Relaxed structures: Ti6C3N2

Biaxial strain was applied to Ti6C3N2 in the (010) plane. Positive strain is tensile. Indices refer to the conventional cell of the ordered crystal (C2/m). The atoms and the rest of the lattice relaxed, so that the only stress is the imposed one.

Ti6C3N2 (C2/m), relaxed in PBEsol (VASP):
{"group": "C2/m", "cell": {"a": 5.24, "b": 9.041, "c": 5.202, "beta": 109.61}, "sites": [["C", "2a", 0, 0, 0], ["C", "4g", 0, 0.3345, 0], ["N", "4h", 0, 0.167, 0.5], ["Ti", "4i", 0.2359, 0, 0.7628], ["Ti", "8j", 0.2383, 0.1763, 0.2471]]}

Ti6C3N2 (C2/m), relaxed in optPBE-vdW (VASP):
{"group": "C2/m", "cell": {"a": 5.306, "b": 9.154, "c": 5.267, "beta": 109.62}, "sites": [["C", "2a", 0, 0, 0], ["C", "4g", 0, 0.3344, 0], ["N", "4h", 0, 0.167, 0.5], ["Ti", "4i", 0.2363, 0, 0.7637], ["Ti", "8j", 0.2381, 0.1763, 0.2469]]}

Ti6C3N2 (C2/m), -1% biaxial strain in the (010) plane, relaxed in r2SCAN (VASP):
{"group": "C2/m", "cell": {"a": 5.23, "b": 9.165, "c": 5.192, "beta": 109.63}, "sites": [["C", "2a", 0, 0, 0], ["C", "4g", 0, 0.3343, 0], ["N", "4h", 0, 0.1666, 0.5], ["Ti", "4i", 0.2376, 0, 0.7628], ["Ti", "8j", 0.2389, 0.176, 0.2472]]}

Ti6C3N2 (C2/m), -1% biaxial strain in the (010) plane, relaxed in PBEsol (VASP):
{"group": "C2/m", "cell": {"a": 5.188, "b": 9.089, "c": 5.15, "beta": 109.62}, "sites": [["C", "2a", 0, 0, 0], ["C", "4g", 0, 0.3345, 0], ["N", "4h", 0, 0.1665, 0.5], ["Ti", "4i", 0.2372, 0, 0.7617], ["Ti", "8j", 0.2391, 0.176, 0.2476]]}

Ti6C3N2 (C2/m), -1% biaxial strain in the (010) plane, relaxed in optPBE-vdW (VASP):
{"group": "C2/m", "cell": {"a": 5.252, "b": 9.203, "c": 5.215, "beta": 109.62}, "sites": [["C", "2a", 0, 0, 0], ["C", "4g", 0, 0.3344, 0], ["N", "4h", 0, 0.1665, 0.5], ["Ti", "4i", 0.2375, 0, 0.7626], ["Ti", "8j", 0.2389, 0.176, 0.2473]]}

Ti6C3N2 (C2/m), -2% biaxial strain in the (010) plane, relaxed in r2SCAN (VASP):
{"group": "C2/m", "cell": {"a": 5.177, "b": 9.215, "c": 5.14, "beta": 109.63}, "sites": [["C", "2a", 0, 0, 0], ["C", "4g", 0, 0.3343, 0], ["N", "4h", 0, 0.1661, 0.5], ["Ti", "4i", 0.2387, 0, 0.7617], ["Ti", "8j", 0.2397, 0.1758, 0.2476]]}

Ti6C3N2 (C2/m), -2% biaxial strain in the (010) plane, relaxed in PBEsol (VASP):
{"group": "C2/m", "cell": {"a": 5.135, "b": 9.142, "c": 5.098, "beta": 109.62}, "sites": [["C", "2a", 0, 0, 0], ["C", "4g", 0, 0.3344, 0], ["N", "4h", 0, 0.1661, 0.5], ["Ti", "4i", 0.2384, 0, 0.7605], ["Ti", "8j", 0.2398, 0.1758, 0.248]]}

Ti6C3N2 (C2/m), -2% biaxial strain in the (010) plane, relaxed in optPBE-vdW (VASP):
{"group": "C2/m", "cell": {"a": 5.199, "b": 9.255, "c": 5.162, "beta": 109.62}, "sites": [["C", "2a", 0, 0, 0], ["C", "4g", 0, 0.3343, 0], ["N", "4h", 0, 0.166, 0.5], ["Ti", "4i", 0.2387, 0, 0.7615], ["Ti", "8j", 0.2397, 0.1758, 0.2478]]}

Ti6C3N2 (C2/m), -3% biaxial strain in the (010) plane, relaxed in r2SCAN (VASP):
{"group": "C2/m", "cell": {"a": 5.124, "b": 9.271, "c": 5.088, "beta": 109.63}, "sites": [["C", "2a", 0, 0, 0], ["C", "4g", 0, 0.3342, 0], ["N", "4h", 0, 0.1656, 0.5], ["Ti", "4i", 0.2399, 0, 0.7604], ["Ti", "8j", 0.2404, 0.1755, 0.2481]]}

Ti6C3N2 (C2/m), -3% biaxial strain in the (010) plane, relaxed in PBEsol (VASP):
{"group": "C2/m", "cell": {"a": 5.083, "b": 9.199, "c": 5.046, "beta": 109.62}, "sites": [["C", "2a", 0, 0, 0], ["C", "4g", 0, 0.3344, 0], ["N", "4h", 0, 0.1656, 0.5], ["Ti", "4i", 0.2398, 0, 0.7594], ["Ti", "8j", 0.2404, 0.1755, 0.2485]]}

Ti6C3N2 (C2/m), -3% biaxial strain in the (010) plane, relaxed in optPBE-vdW (VASP):
{"group": "C2/m", "cell": {"a": 5.146, "b": 9.312, "c": 5.109, "beta": 109.62}, "sites": [["C", "2a", 0, 0, 0], ["C", "4g", 0, 0.3343, 0], ["N", "4h", 0, 0.1656, 0.5], ["Ti", "4i", 0.24, 0, 0.7603], ["Ti", "8j", 0.2404, 0.1755, 0.2482]]}

Ti6C3N2 (C2/m), -3% biaxial strain in the (010) plane, other dimensions held, relaxed in r2SCAN (VASP):
{"group": "C2/m", "cell": {"a": 5.124, "b": 9.117, "c": 5.088, "beta": 109.63}, "sites": [["C", "2a", 0, 0, 0], ["C", "4g", 0, 0.3341, 0], ["N", "4h", 0, 0.166, 0.5], ["Ti", "4i", 0.2399, 0, 0.7602], ["Ti", "8j", 0.2409, 0.1748, 0.2483]]}

Ti6C3N2 (C2/m), -3% biaxial strain in the (010) plane, other dimensions held, relaxed in PBEsol (VASP):
{"group": "C2/m", "cell": {"a": 5.083, "b": 9.041, "c": 5.046, "beta": 109.62}, "sites": [["C", "2a", 0, 0, 0], ["C", "4g", 0, 0.3341, 0], ["N", "4h", 0, 0.166, 0.5], ["Ti", "4i", 0.2397, 0, 0.7591], ["Ti", "8j", 0.2411, 0.1747, 0.2488]]}

Ti6C3N2 (C2/m), -3% biaxial strain in the (010) plane, other dimensions held, relaxed in optPBE-vdW (VASP):
{"group": "C2/m", "cell": {"a": 5.146, "b": 9.154, "c": 5.109, "beta": 109.62}, "sites": [["C", "2a", 0, 0, 0], ["C", "4g", 0, 0.3341, 0], ["N", "4h", 0, 0.166, 0.5], ["Ti", "4i", 0.2399, 0, 0.76], ["Ti", "8j", 0.241, 0.1747, 0.2485]]}
